Relaxed surfaces of V2CCd2 (P-3m1)

Miller indices refer to the conventional cell with roughly a = 2.9 Å, c = 19.4 Å. A slab's termination, or an adsorbate's site, needn't be the most stable one. Unless it was free, the lattice is the bulk crystal's, which may come from another functional.

A (0001) slab (2 C, 4 Cd and 4 V atoms), relaxed in r2SCAN:
10
Lattice="2.9611 0 0 -1.4805 2.5644 0 0 0 31.1085" pbc="T T F"
Cd 0 1.71 7.094
Cd 1.481 0.855 9.902
V 0 1.71 12.259
C 0 0 13.319
V 1.481 0.855 14.423
V 0 1.71 16.686
C 0 0 17.79
V 1.481 0.855 18.85
Cd 0 1.71 21.207
Cd 1.481 0.855 24.015

A (0001) slab with O added as an adsorbate (6 C, 12 Cd, 1 O and 12 V atoms), relaxed in r2SCAN with the first 24 atoms held:
31
Lattice="0 5.1288 0 -4.4416 2.5644 0 0 0 31.1085" pbc="T T F"
Cd -2.961 1.71 5.844
Cd 0 1.71 5.844
Cd -1.481 4.274 5.844
Cd -1.481 0.855 8.652
Cd -2.961 3.419 8.652
Cd 0 3.419 8.652
V -2.961 1.71 11.009
V 0 1.71 11.009
V -1.481 4.274 11.009
C 0 0 12.069
C -1.481 2.564 12.069
C -2.961 5.129 12.069
V -1.481 0.855 13.173
V -2.961 3.419 13.173
V 0 3.419 13.173
V -2.961 1.71 15.436
V 0 1.71 15.436
V -1.481 4.274 15.436
C 0 0 16.54
C -1.481 2.564 16.54
C -2.961 5.129 16.54
V -1.481 0.855 17.6
V -2.961 3.419 17.6
V 0 3.419 17.6
Cd -2.963 1.71 19.898
Cd -0.009 1.706 19.996
Cd -1.482 4.283 19.996
Cd -0.123 3.323 22.661
Cd -2.939 3.573 22.661
Cd -1.287 0.743 23.187
O -3.039 1.754 23.779

A (0001) slab with O added as an adsorbate (6 C, 12 Cd, 1 O and 12 V atoms), relaxed in r2SCAN with the first 24 atoms held:
31
Lattice="0 5.1288 0 -4.4416 2.5644 0 0 0 31.1085" pbc="T T F"
Cd -2.961 1.71 5.844
Cd 0 1.71 5.844
Cd -1.481 4.274 5.844
Cd -1.481 0.855 8.652
Cd -2.961 3.419 8.652
Cd 0 3.419 8.652
V -2.961 1.71 11.009
V 0 1.71 11.009
V -1.481 4.274 11.009
C 0 0 12.069
C -1.481 2.564 12.069
C -2.961 5.129 12.069
V -1.481 0.855 13.173
V -2.961 3.419 13.173
V 0 3.419 13.173
V -2.961 1.71 15.436
V 0 1.71 15.436
V -1.481 4.274 15.436
C 0 0 16.54
C -1.481 2.564 16.54
C -2.961 5.129 16.54
V -1.481 0.855 17.6
V -2.961 3.419 17.6
V 0 3.419 17.6
Cd 0 1.708 19.948
Cd -1.471 4.278 19.974
Cd -2.971 6.842 19.974
Cd -1.614 0.945 22.708
Cd -2.828 3.51 22.708
Cd 0 3.248 23.331
O 0 0.156 23.874

A (0001) slab (6 C, 12 Cd and 12 V atoms), relaxed in r2SCAN with the first 24 atoms held:
30
Lattice="0 5.1288 0 -4.4416 2.5644 0 0 0 31.1085" pbc="T T F"
Cd -2.961 1.71 5.844
Cd 0 1.71 5.844
Cd -1.481 4.274 5.844
Cd -1.481 0.855 8.652
Cd -2.961 3.419 8.652
Cd 0 3.419 8.652
V -2.961 1.71 11.009
V 0 1.71 11.009
V -1.481 4.274 11.009
C 0 0 12.069
C -1.481 2.564 12.069
C -2.961 5.129 12.069
V -1.481 0.855 13.173
V -2.961 3.419 13.173
V 0 3.419 13.173
V -2.961 1.71 15.436
V 0 1.71 15.436
V -1.481 4.274 15.436
C 0 0 16.54
C -1.481 2.564 16.54
C -2.961 5.129 16.54
V -1.481 0.855 17.6
V -2.961 3.419 17.6
V 0 3.419 17.6
Cd -2.959 1.708 19.962
Cd -4.439 4.272 19.962
Cd -1.478 4.272 19.962
Cd -1.471 0.849 22.729
Cd -2.951 3.413 22.728
Cd -4.432 5.978 22.728
